Relaxed crystal structures

Mg3CdTe4 (P-4m2), relaxed in HSEsol:
{"group": "P-4m2", "cell": {"a": 4.557, "c": 12.862}, "sites": [["Mg", "1a", 0, 0, 0], ["Mg", "2f", 0.5, 0.5, 0.2489], ["Cd", "1d", 0, 0, 0.5], ["Te", "2g", 0, 0.5, 0.1245], ["Te", "2g", 0, 0.5, 0.6275]]}

Mg27Cd8SnTe36 (P-4m2), relaxed in HSEsol:
{"group": "P-4m2", "cell": {"a": 13.723, "c": 12.817}, "sites": [["Sn", "1d", 0, 0, 0.5], ["Cd", "4j", 0.3355, 0, 0.5008], ["Cd", "4i", 0.3328, 0.3328, 0.5], ["Mg", "1a", 0, 0, 0], ["Mg", "4j", 0.3342, 0, -0.0004], ["Mg", "4h", 0.3358, 0.3358, 0], ["Mg", "8l", 0.1692, 0.169, 0.2439], ["Mg", "4k", 0.1668, 0.5, 0.2494], ["Mg", "4k", 0.1668, 0.5, 0.7513], ["Mg", "2f", 0.5, 0.5, 0.2521], ["Te", "4j", 0.167, 0, 0.8762], ["Te", "2g", 0, 0.5, 0.1259], ["Te", "8l", 0.3358, 0.1681, 0.1213], ["Te", "4k", 0.3346, 0.5, 0.1271], ["Te", "4j", 0.1787, 0, 0.3612], ["Te", "2g", 0, 0.5, 0.6281], ["Te", "8l", 0.3327, 0.1665, 0.6279], ["Te", "4k", 0.3324, 0.5, 0.6262]]}

Mg27Cd8SiTe36 (P-4m2), relaxed in HSEsol:
{"group": "P-4m2", "cell": {"a": 13.695, "c": 12.785}, "sites": [["Si", "1d", 0, 0, 0.5], ["Cd", "4j", 0.3343, 0, 0.5005], ["Cd", "4i", 0.3333, 0.3333, 0.5], ["Mg", "1a", 0, 0, 0], ["Mg", "4j", 0.3334, 0, -0.0003], ["Mg", "4h", 0.3337, 0.3337, 0], ["Mg", "8l", 0.1672, 0.1667, 0.2482], ["Mg", "4k", 0.1668, 0.5, 0.2489], ["Mg", "4k", 0.1668, 0.5, 0.7515], ["Mg", "2f", 0.5, 0.5, 0.2493], ["Te", "4j", 0.1665, 0, 0.8753], ["Te", "2g", 0, 0.5, 0.1248], ["Te", "8l", 0.3337, 0.1668, 0.1238], ["Te", "4k", 0.3336, 0.5, 0.1248], ["Te", "4j", 0.168, 0, 0.3722], ["Te", "2g", 0, 0.5, 0.6281], ["Te", "8l", 0.3331, 0.1668, 0.6277], ["Te", "4k", 0.3331, 0.5, 0.6274]]}

Mg26Cd9SnTe36 (P-4m2), relaxed in HSEsol:
{"group": "P-4m2", "cell": {"a": 13.722, "c": 12.826}, "sites": [["Sn", "1a", 0, 0, 0], ["Cd", "1d", 0, 0, 0.5], ["Cd", "4j", 0.3341, 0, 0.4994], ["Cd", "4i", 0.3357, 0.3357, 0.5], ["Mg", "4j", 0.3363, 0, 0.0009], ["Mg", "4h", 0.3328, 0.3328, 0], ["Mg", "8l", 0.1693, 0.1691, 0.2535], ["Mg", "4k", 0.1668, 0.5, 0.2488], ["Mg", "4k", 0.167, 0.5, 0.7516], ["Mg", "2f", 0.5, 0.5, 0.2455], ["Te", "4j", 0.1809, 0, 0.8635], ["Te", "2g", 0, 0.5, 0.1253], ["Te", "8l", 0.3329, 0.1666, 0.125], ["Te", "4k", 0.3325, 0.5, 0.1232], ["Te", "4j", 0.1669, 0, 0.373], ["Te", "2g", 0, 0.5, 0.629], ["Te", "8l", 0.3357, 0.1679, 0.6245], ["Te", "4k", 0.3347, 0.5, 0.6298]]}

Mg27Cd8PoTe36 (Pm), relaxed in HSEsol:
{"group": "Pm", "cell": {"a": 13.749, "b": 13.698, "c": 12.812, "beta": 90.28}, "sites": [["Po", "1a", 0.9406, 0, 0.5518], ["Cd", "1a", 0.323, 0, 0.4905], ["Cd", "1a", 0.654, 0, 0.5011], ["Cd", "2c", 0.0033, 0.3392, 0.4918], ["Cd", "2c", 0.333, 0.3325, 0.5003], ["Cd", "2c", 0.6663, 0.3332, 0.4997], ["Mg", "1a", 0.0006, 0, 0.0016], ["Mg", "1a", 0.3355, 0, -0.0008], ["Mg", "1a", 0.6661, 0, 0.0012], ["Mg", "2c", -0.0003, 0.3336, -0.0006], ["Mg", "2c", 0.3346, 0.3349, -0.0011], ["Mg", "2c", 0.6641, 0.3347, 0.0016], ["Mg", "2c", 0.1718, 0.1601, 0.2483], ["Mg", "2c", 0.4998, 0.1669, 0.2477], ["Mg", "2c", 0.8362, 0.1705, 0.2444], ["Mg", "1b", 0.168, 0.5, 0.2472], ["Mg", "1b", 0.4992, 0.5, 0.2513], ["Mg", "1b", 0.8336, 0.5, 0.2472], ["Mg", "2c", 0.1741, 0.1673, 0.7545], ["Mg", "2c", 0.4994, 0.1668, 0.75], ["Mg", "2c", 0.8284, 0.1674, 0.7567], ["Mg", "1b", 0.1682, 0.5, 0.75], ["Mg", "1b", 0.5008, 0.5, 0.7495], ["Mg", "1b", 0.8331, 0.5, 0.7517], ["Te", "2c", 0.0028, 0.1675, 0.124], ["Te", "2c", 0.3355, 0.168, 0.1208], ["Te", "2c", 0.6667, 0.1672, 0.1249], ["Te", "1b", 0.0001, 0.5, 0.1245], ["Te", "1b", 0.3345, 0.5, 0.1248], ["Te", "1b", 0.6646, 0.5, 0.1273], ["Te", "2c", -0.0009, 0.1892, 0.6443], ["Te", "2c", 0.3339, 0.1643, 0.6251], ["Te", "2c", 0.6658, 0.1668, 0.6273], ["Te", "1b", 0.0002, 0.5, 0.6276], ["Te", "1b", 0.3336, 0.5, 0.6266], ["Te", "1b", 0.6674, 0.5, 0.6267], ["Te", "1a", 0.1668, 0, 0.8763], ["Te", "1a", 0.501, 0, 0.8744], ["Te", "1a", 0.8331, 0, 0.879], ["Te", "2c", 0.1669, 0.335, 0.8765], ["Te", "2c", 0.4997, 0.3338, 0.8741], ["Te", "2c", 0.8301, 0.3355, 0.8793], ["Te", "1a", 0.1579, 0, 0.3713], ["Te", "1a", 0.4929, 0, 0.3698], ["Te", "1a", 0.8141, 0, 0.3635], ["Te", "2c", 0.1691, 0.3318, 0.3686], ["Te", "2c", 0.4995, 0.3326, 0.3733], ["Te", "2c", 0.8329, 0.3337, 0.3723]]}

Mg18Cd5SnTe24 (P2), relaxed in HSEsol:
{"group": "P2", "cell": {"a": 13.698, "b": 12.879, "c": 10.235, "beta": 116.47}, "sites": [["Sn", "1a", 0, 0.5041, 0], ["Cd", "2e", 0.3366, 0.4999, 0.004], ["Cd", "2e", 0.1698, 0.4992, 0.5098], ["Cd", "1d", 0.5, 0.4995, 0.5], ["Mg", "1a", 0, -0.0003, 0], ["Mg", "2e", 0.3332, -0.0005, -0.0004], ["Mg", "2e", 0.1678, 0.0007, 0.4977], ["Mg", "1d", 0.5, 0.0008, 0.5], ["Mg", "2e", 0.2529, 0.2461, 0.2532], ["Mg", "2e", 0.5833, 0.2485, 0.2498], ["Mg", "2e", 0.9159, 0.2451, 0.2532], ["Mg", "2e", 0.2533, 0.7546, 0.2543], ["Mg", "2e", 0.583, 0.7508, 0.2491], ["Mg", "2e", 0.9157, 0.7556, 0.2538], ["Te", "2e", 0.0834, 0.1246, 0.2488], ["Te", "2e", 0.4179, 0.1228, 0.2501], ["Te", "2e", 0.7488, 0.1222, 0.2514], ["Te", "2e", 0.091, 0.638, 0.2743], ["Te", "2e", 0.417, 0.6275, 0.2519], ["Te", "2e", 0.7482, 0.6279, 0.2434], ["Te", "2e", 0.1668, 0.875, 0.0007], ["Te", "1c", 0.5, 0.8751, 0], ["Te", "2e", 0.3358, 0.8767, 0.5035], ["Te", "1b", 0, 0.8813, 0.5], ["Te", "2e", 0.1762, 0.3629, -0.0001], ["Te", "1c", 0.5, 0.3713, 0], ["Te", "2e", 0.3335, 0.3721, 0.5007], ["Te", "1b", 0, 0.3718, 0.5]]}

Mg27Cd8SnTe36 (Pm), relaxed in HSEsol:
{"group": "Pm", "cell": {"a": 13.684, "b": 13.7, "c": 12.787, "beta": 89.86}, "sites": [["Sn", "1a", 0.8865, 0, 0.5842], ["Cd", "1a", 0.3169, 0, 0.4923], ["Cd", "1a", 0.6538, 0, 0.4897], ["Cd", "2c", 0.0014, 0.3365, 0.4944], ["Cd", "2c", 0.3321, 0.3322, 0.501], ["Cd", "2c", 0.6656, 0.3333, 0.5004], ["Mg", "1a", 0.0006, 0, 0.0021], ["Mg", "1a", 0.3349, 0, 0.0004], ["Mg", "1a", 0.6679, 0, -0.0006], ["Mg", "2c", 0.0017, 0.3335, 0.0014], ["Mg", "2c", 0.3325, 0.3327, -0.0003], ["Mg", "2c", 0.6635, 0.3341, 0.0016], ["Mg", "2c", 0.1671, 0.1567, 0.2553], ["Mg", "2c", 0.4983, 0.1673, 0.2467], ["Mg", "2c", 0.8347, 0.1703, 0.2461], ["Mg", "1b", 0.1685, 0.5, 0.2489], ["Mg", "1b", 0.4985, 0.5, 0.251], ["Mg", "1b", 0.8331, 0.5, 0.2472], ["Mg", "2c", 0.1712, 0.1655, 0.7523], ["Mg", "2c", 0.5017, 0.1657, 0.749], ["Mg", "2c", 0.8352, 0.1739, 0.7567], ["Mg", "1b", 0.1669, 0.5, 0.7501], ["Mg", "1b", 0.4992, 0.5, 0.7516], ["Mg", "1b", 0.8333, 0.5, 0.7506], ["Te", "2c", 0.0022, 0.167, 0.1248], ["Te", "2c", 0.3314, 0.1666, 0.1242], ["Te", "2c", 0.6667, 0.1665, 0.1241], ["Te", "1b", 0.0013, 0.5, 0.1255], ["Te", "1b", 0.3344, 0.5, 0.1231], ["Te", "1b", 0.6648, 0.5, 0.1262], ["Te", "2c", 1.003, 0.1731, 0.6291], ["Te", "2c", 0.3352, 0.1643, 0.6257], ["Te", "2c", 0.6703, 0.1646, 0.6252], ["Te", "1b", 0.0001, 0.5, 0.6265], ["Te", "1b", 0.3336, 0.5, 0.6267], ["Te", "1b", 0.6664, 0.5, 0.6278], ["Te", "1a", 0.1674, 0, 0.8768], ["Te", "1a", 0.5017, 0, 0.8748], ["Te", "1a", 0.8357, 0, 0.8742], ["Te", "2c", 0.1667, 0.3335, 0.8743], ["Te", "2c", 0.4994, 0.3322, 0.8741], ["Te", "2c", 0.8323, 0.3375, 0.8807], ["Te", "1a", 0.144, 0, 0.3849], ["Te", "1a", 0.4884, 0, 0.3683], ["Te", "1a", 0.8278, 0, 0.366], ["Te", "2c", 0.1685, 0.3316, 0.3697], ["Te", "2c", 0.4995, 0.3325, 0.373], ["Te", "2c", 0.8325, 0.3344, 0.3721]]}
